Relaxed crystal structures

LaNb7O19 (P321), relaxed in HSE06:
{"group": "P321", "cell": {"a": 6.23, "c": 20.025}, "sites": [["La", "2d", "1/3", "2/3", 0.1535], ["Nb", "2d", "1/3", "2/3", 0.8414], ["Nb", "3e", 0.6455, 0, 0], ["Nb", "3f", 0.3581, 0, 0.5], ["Nb", "6g", -0.0001, 0.358, 0.3123], ["O", "2d", "1/3", "2/3", 0.0226], ["O", "2d", "1/3", "2/3", 0.2861], ["O", "2d", "1/3", "2/3", 0.5095], ["O", "2d", "1/3", "2/3", 0.6829], ["O", "3e", 0.2422, 0, 0], ["O", "3f", 0.7574, 0, 0.5], ["O", "6g", -0.0004, 0.755, 0.6929], ["O", "6g", 0.0307, 0.4089, 0.403], ["O", "6g", 0.0535, 0.4296, 0.791], ["O", "6g", 0.0576, 0.6204, 0.906]]}

CaLaNb2O3N3 (Pmc21), relaxed in HSE06:
{"group": "Pmc2_1", "cell": {"a": 7.892, "b": 5.696, "c": 5.806}, "sites": [["La", "2a", 0, 0.7489, 0.03], ["Ca", "2b", 0.5, 0.7135, 1.0417], ["Nb", "4c", 0.7529, 0.2541, 0.0153], ["N", "2a", 0, 0.8127, 0.4594], ["O", "2b", 0.5, 0.6984, 0.4559], ["N", "4c", 0.7735, 0.4607, 0.2611], ["O", "4c", 0.722, 0.0501, 0.6577]]}

SrLaNb2O3N3 (Pmc21), relaxed in HSE06:
{"group": "Pmc2_1", "cell": {"a": 7.996, "b": 5.733, "c": 5.788}, "sites": [["La", "2a", 0, 0.7548, 0.025], ["Sr", "2b", 0.5, 0.7395, 0.0004], ["Nb", "4c", 0.7565, 0.2588, 0.0092], ["N", "2a", 0, 0.8104, 0.4591], ["O", "2b", 0.5, 0.717, 0.4674], ["N", "4c", 0.7764, 0.4697, 0.2536], ["O", "4c", 0.7308, 0.0372, 0.6729]]}

La2TiNbO3N3 (P21), relaxed in HSE06:
{"group": "P2_1", "cell": {"a": 5.663, "b": 5.637, "c": 7.957, "beta": 89.79}, "sites": [["La", "2a", 0.7446, 0.025, -0.0018], ["La", "2a", 0.7517, -0.016, 0.4986], ["Nb", "2a", 0.2632, 0.0109, 0.7646], ["Ti", "2a", 0.2626, 0.0133, 0.2466], ["N", "2a", 0.8247, 0.4883, -0.0012], ["O", "2a", 0.6816, 0.504, 0.5034], ["N", "2a", 0.4767, 0.2719, 0.7819], ["N", "2a", 0.4796, 0.2662, 0.2196], ["O", "2a", 0.0186, 0.7151, 0.7031], ["O", "2a", 0.0273, 0.7134, 0.2978]]}

LaYNb2O2N4 (Pmc21), relaxed in HSE06:
{"group": "Pmc2_1", "cell": {"a": 7.933, "b": 5.616, "c": 5.728}, "sites": [["Y", "2a", 0, 0.7611, 0.055], ["La", "2b", 0.5, 0.7461, 0.997], ["Nb", "4c", 0.7613, 0.262, 0.0181], ["N", "2a", 0, 0.8409, 0.4512], ["N", "2b", 0.5, 0.7091, 0.4929], ["N", "4c", 0.7939, 0.4489, 0.29], ["O", "4c", 0.731, 0.0606, 0.6655]]}

La2TaNbO2N4 (Pmn21), relaxed in HSE06:
{"group": "Pmn2_1", "cell": {"a": 8.125, "b": 5.671, "c": 5.766}, "sites": [["La", "4b", 0.2496, 0.2504, 0], ["Ta", "2a", 0, 0.2439, 0.4813], ["Nb", "2a", 0, 0.7606, 0.9833], ["O", "2a", 0, 0.4395, 0.1355], ["O", "2a", 0, 0.5589, 0.6315], ["N", "2a", 0, 0.0416, 0.7463], ["N", "2a", 0, 0.9592, 0.2449], ["N", "4b", 0.2496, 0.7195, 0.9406]]}

BaLaNb2O3N3 (Pmc21), relaxed in HSE06:
{"group": "Pmc2_1", "cell": {"a": 8.052, "b": 5.808, "c": 5.852}, "sites": [["La", "2a", 0, 0.7649, 0.022], ["Ba", "2b", 0.5, 0.7567, 0.9874], ["Nb", "4c", 0.7605, 0.2655, 0.0049], ["N", "2a", 0, 0.8049, 0.4537], ["O", "2b", 0.5, 0.7315, 0.4696], ["N", "4c", 0.7789, 0.4843, 0.2378], ["O", "4c", 0.7423, 0.0178, 0.6876]]}

BaLaNb2O3N3 (Pmc21), relaxed in r2SCANh:
{"group": "Pmc2_1", "cell": {"a": 8.066, "b": 5.822, "c": 5.851}, "sites": [["La", "2a", 0, 0.7653, 0.021], ["Ba", "2b", 0.5, 0.758, 0.9877], ["Nb", "4c", 0.7604, 0.2657, 0.0054], ["N", "2a", 0, 0.8062, 0.4561], ["O", "2b", 0.5, 0.7314, 0.4713], ["N", "4c", 0.7794, 0.4859, 0.2383], ["O", "4c", 0.7417, 0.0158, 0.6925]]}

CaLaNb2O3N3 (Pm), relaxed in HSE06:
{"group": "Pm", "cell": {"a": 5.753, "b": 7.889, "c": 5.695, "beta": 90.43}, "sites": [["La", "1a", 0.035, 0, 0.745], ["Ca", "1a", 0.5335, 0, 0.238], ["Ca", "1b", 0.0195, 0.5, 0.7263], ["La", "1b", 0.4799, 0.5, 0.2495], ["Nb", "2c", 0.0066, 0.7548, 0.2553], ["Nb", "2c", 0.5147, 0.7527, 0.7325], ["N", "1a", 0.4595, 0, 0.8097], ["N", "1b", 0.4533, 0.5, 0.6862], ["O", "1a", 0.9447, 0, 0.1643], ["O", "1b", 1.0067, 0.5, 0.2969], ["N", "2c", 0.2613, 0.7889, 0.447], ["N", "2c", 0.7678, 0.7742, 0.5239], ["O", "2c", 0.6715, 0.7182, 0.0399], ["O", "2c", 0.1609, 0.7235, 0.9511]]}

SrLaNb2O3N3 (Pm), relaxed in HSE06:
{"group": "Pm", "cell": {"a": 5.793, "b": 7.981, "c": 5.741, "beta": 89.85}, "sites": [["La", "1a", 0.03, 0, 0.75], ["La", "1a", 0.5266, 0, 0.233], ["Sr", "1b", 0.0054, 0.5, 0.7421], ["Sr", "1b", 0.4972, 0.5, 0.2382], ["Nb", "2c", 0.0078, 0.7511, 0.2589], ["Nb", "2c", 0.5132, 0.75, 0.7315], ["N", "1a", 0.455, 0, 0.8012], ["N", "1b", 0.4725, 0.5, 0.7123], ["O", "1a", 0.9615, 0, 0.1749], ["O", "1b", 0.9807, 0.5, 0.2766], ["N", "2c", 0.2531, 0.7804, 0.459], ["N", "2c", 0.7598, 0.7835, 0.5151], ["O", "2c", 0.6829, 0.738, 0.0295], ["O", "2c", 0.1727, 0.7361, 0.9614]]}

SrLaNb2O3N3 (P1), relaxed in HSE06:
{"group": "P1", "cell": {"a": 5.725, "b": 5.759, "c": 8.049, "alpha": 90.35, "beta": 90.2, "gamma": 90.54}, "sites": [["Sr", "1a", 0, 0, 0], ["Sr", "1a", 0.4928, 0.5026, 0.9976], ["La", "1a", 0.002, 0.0326, 0.4992], ["La", "1a", 0.4915, 0.5302, 0.4972], ["Nb", "1a", 0.5031, 0.0166, 0.7371], ["Nb", "1a", 0.5078, 0.0095, 0.2375], ["Nb", "1a", 0.9787, 0.5098, 0.2525], ["Nb", "1a", 0.9812, 0.5143, 0.7502], ["O", "1a", 0.0673, 0.4693, 0.5022], ["O", "1a", 0.212, 0.1914, 0.7709], ["O", "1a", 0.214, 0.1891, 0.2418], ["O", "1a", 0.2822, 0.6808, 0.7663], ["O", "1a", 0.2843, 0.6804, 0.2383], ["O", "1a", 0.9638, 0.4932, 0.0024], ["N", "1a", 0.4365, 0.9632, 0.5071], ["N", "1a", 0.5307, 0.9786, 0.0059], ["N", "1a", 0.7259, 0.2662, 0.7159], ["N", "1a", 0.7293, 0.2637, 0.2846], ["N", "1a", 0.7817, 0.7583, 0.2872], ["N", "1a", 0.7821, 0.7602, 0.7217]]}

La2TiNbO3N3 (Pm), relaxed in r2SCAN:
{"group": "Pm", "cell": {"a": 5.7, "b": 7.945, "c": 5.701, "beta": 90.58}, "sites": [["La", "1a", 0, 0, 0], ["La", "1a", 0.4755, 0, 0.4922], ["La", "1b", 0.0314, 0.5, 0.0044], ["La", "1b", 0.5296, 0.5, 0.4981], ["Ti", "2c", 0.0098, 0.2536, 0.517], ["Nb", "2c", 0.5127, 0.2531, 0.983], ["O", "1a", 0.0099, 0, 0.5659], ["O", "1b", 0.9705, 0.5, 0.4298], ["O", "2c", 0.1893, 0.2172, 0.2302], ["O", "2c", 0.6982, 0.2145, 0.2928], ["N", "1a", 0.4734, 0, 0.9516], ["N", "1b", 0.4724, 0.5, 0.0791], ["N", "2c", 0.2643, 0.2871, 0.7215], ["N", "2c", 0.7738, 0.28, 0.7797]]}

La2TiNbO3N3 (Pm), relaxed in HSE06:
{"group": "Pm", "cell": {"a": 5.664, "b": 7.892, "c": 5.694, "beta": 90.58}, "sites": [["La", "1a", 0, 0, 0], ["La", "1a", 0.4939, 0, 0.4932], ["La", "1b", 0.0035, 0.5, 0.0512], ["La", "1b", 0.4978, 0.5, 0.5243], ["Ti", "2c", 0.0016, 0.2485, 0.5385], ["Nb", "2c", 0.5058, 0.2524, 1.0064], ["O", "1a", 0.9207, 0, 0.556], ["O", "1b", 0.0482, 0.5, 0.4908], ["O", "2c", 0.1887, 0.2069, 0.2624], ["O", "2c", 0.7002, 0.2723, 0.3282], ["N", "1a", 0.5504, 0, 0.053], ["N", "1b", 0.429, 0.5, 0.0737], ["N", "2c", 0.2555, 0.2279, 0.7545], ["N", "2c", 0.7659, 0.2885, 0.8086]]}

La4HfTiNb2O6N6 (P1), relaxed in r2SCAN:
{"group": "P1", "cell": {"a": 5.753, "b": 5.754, "c": 8.029, "alpha": 89.87, "beta": 89.79, "gamma": 89.49}, "sites": [["La", "1a", 0, 0.99, 0], ["La", "1a", 0.486, 0.5057, 1.0008], ["La", "1a", -0.0121, 0.0474, 0.4899], ["La", "1a", 0.4864, 0.5546, 0.4909], ["Nb", "1a", 0.5131, 0.0244, 0.7452], ["Nb", "1a", 0.5039, 0.0343, 0.2521], ["Ti", "1a", 0.9685, 0.5294, 0.2472], ["Hf", "1a", 0.9786, 0.5145, 0.7419], ["O", "1a", 0.0646, 0.4937, 0.4852], ["O", "1a", 0.1768, 0.2065, 0.7749], ["O", "1a", 0.2028, 0.2288, 0.2007], ["O", "1a", 0.2735, 0.7096, 0.7839], ["O", "1a", 0.246, 0.7194, 0.1989], ["O", "1a", 0.9129, 0.5234, -0.0031], ["N", "1a", 0.4011, 0.9891, 0.4869], ["N", "1a", 0.5403, 1.0181, -0.0086], ["N", "1a", 0.6803, 0.3076, 0.7036], ["N", "1a", 0.7121, 0.2904, 0.2784], ["N", "1a", 0.7592, 0.7801, 0.2752], ["N", "1a", 0.7704, 0.8098, 0.6993]]}

La2TaNbO2N4 (P1), relaxed in r2SCAN:
{"group": "P1", "cell": {"a": 5.734, "b": 5.727, "c": 8.147, "alpha": 90.15, "beta": 90.08, "gamma": 89.13}, "sites": [["La", "1a", 0, 0, 0], ["La", "1a", 0.4997, 0.4961, 1.0004], ["La", "1a", -0.0235, 0.0113, 0.5003], ["La", "1a", 0.4651, 0.5237, 0.4997], ["Nb", "1a", 0.488, 0.0074, 0.7444], ["Nb", "1a", 0.4897, 0.0079, 0.2494], ["Ta", "1a", 0.9659, 0.4963, 0.2478], ["Ta", "1a", 0.9662, 0.4983, 0.7469], ["N", "1a", 0.0225, 0.4965, 0.5036], ["O", "1a", 0.1551, 0.1692, 0.7516], ["O", "1a", 0.155, 0.1678, 0.2553], ["O", "1a", 0.2604, 0.6716, 0.7857], ["O", "1a", 0.2631, 0.669, 0.2227], ["N", "1a", 0.9459, 0.4379, 0.0038], ["N", "1a", 0.4137, 0.9508, 0.5044], ["N", "1a", 0.4592, 1.03, 0.0042], ["N", "1a", 0.6759, 0.2745, 0.7218], ["N", "1a", 0.676, 0.2744, 0.2837], ["N", "1a", 0.7539, 0.7686, 0.2523], ["N", "1a", 0.753, 0.7689, 0.7559]]}

BaLaNb2O3N3 (P1), relaxed in HSE06:
{"group": "P1", "cell": {"a": 5.811, "b": 5.831, "c": 8.086, "alpha": 90.39, "beta": 90.25, "gamma": 90.5}, "sites": [["Ba", "1a", 0.008, 0.992, 0], ["Ba", "1a", 0.4835, 0.4918, 0.9978], ["La", "1a", 0.0111, 0.0237, 0.4985], ["La", "1a", 0.4812, 0.5203, 0.4963], ["Nb", "1a", 0.5084, 0.0075, 0.7323], ["Nb", "1a", 0.5123, 0.0033, 0.242], ["Nb", "1a", 0.9736, 0.5028, 0.2563], ["Nb", "1a", 0.9754, 0.5053, 0.7474], ["O", "1a", 0.0594, 0.4626, 0.5027], ["O", "1a", 0.2292, 0.1983, 0.757], ["O", "1a", 0.2332, 0.1984, 0.2587], ["O", "1a", 0.2614, 0.6895, 0.7566], ["O", "1a", 0.2649, 0.6898, 0.2499], ["O", "1a", 0.9763, 0.482, 0.0031], ["N", "1a", 0.4445, 0.9498, 0.5072], ["N", "1a", 0.5173, 0.9756, 0.0102], ["N", "1a", 0.739, 0.2446, 0.7138], ["N", "1a", 0.7422, 0.2454, 0.286], ["N", "1a", 0.7683, 0.7397, 0.2874], ["N", "1a", 0.7659, 0.7378, 0.724]]}

BaLaNb2O3N3 (R3), relaxed in HSE06:
{"group": "R3", "cell": {"a": 5.732, "c": 14.348}, "sites": [["La", "3a", 0, 0, 0.012], ["Ba", "3a", 0, 0, 0.4941], ["Nb", "3a", 0, 0, 0.2539], ["Nb", "3a", 0, 0, 0.7344], ["N", "9b", 0.5454, 0.0009, -0.0113], ["O", "9b", 0.481, 0.0081, 0.4827]]}

BaLaNb2O3N3 (P1), relaxed in HSE06:
{"group": "P1", "cell": {"a": 5.809, "b": 5.782, "c": 5.809, "alpha": 60.14, "beta": 59.52, "gamma": 59.8}, "sites": [["La", "1a", 0.7, 0.8, 0.75], ["Ba", "1a", 0.2161, 0.2875, 0.2711], ["Nb", "1a", 0.97, 0.057, 0.0223], ["Nb", "1a", 0.4544, 0.5425, 0.5063], ["N", "1a", 0.7067, 0.2752, 0.2781], ["N", "1a", 0.2337, 0.7942, 0.2827], ["N", "1a", 0.1854, 0.3014, 0.7768], ["O", "1a", 0.2779, 0.7421, 0.8051], ["O", "1a", 0.7331, 0.1693, 0.8069], ["O", "1a", 0.745, 0.7306, 0.3444]]}

BaLaNb2O3N3 (Pc), relaxed in HSE06:
{"group": "Pc", "cell": {"a": 8.114, "b": 5.792, "c": 5.854, "beta": 89.82}, "sites": [["La", "2a", 0, 0.7596, 0.022], ["Ba", "2a", 0.5019, 0.7473, 0.9953], ["Nb", "2a", 0.764, 0.2637, 0.0067], ["Nb", "2a", 0.2467, 0.2342, 0.0081], ["N", "2a", 0.0004, 0.7832, 0.4567], ["O", "2a", 0.4996, 0.7342, 0.47], ["N", "2a", 0.7732, 0.4733, 0.2482], ["O", "2a", 0.7491, 0.0311, 0.6764], ["N", "2a", 0.2508, 0.0234, 0.2433], ["O", "2a", 0.2293, 0.4726, 0.6782]]}
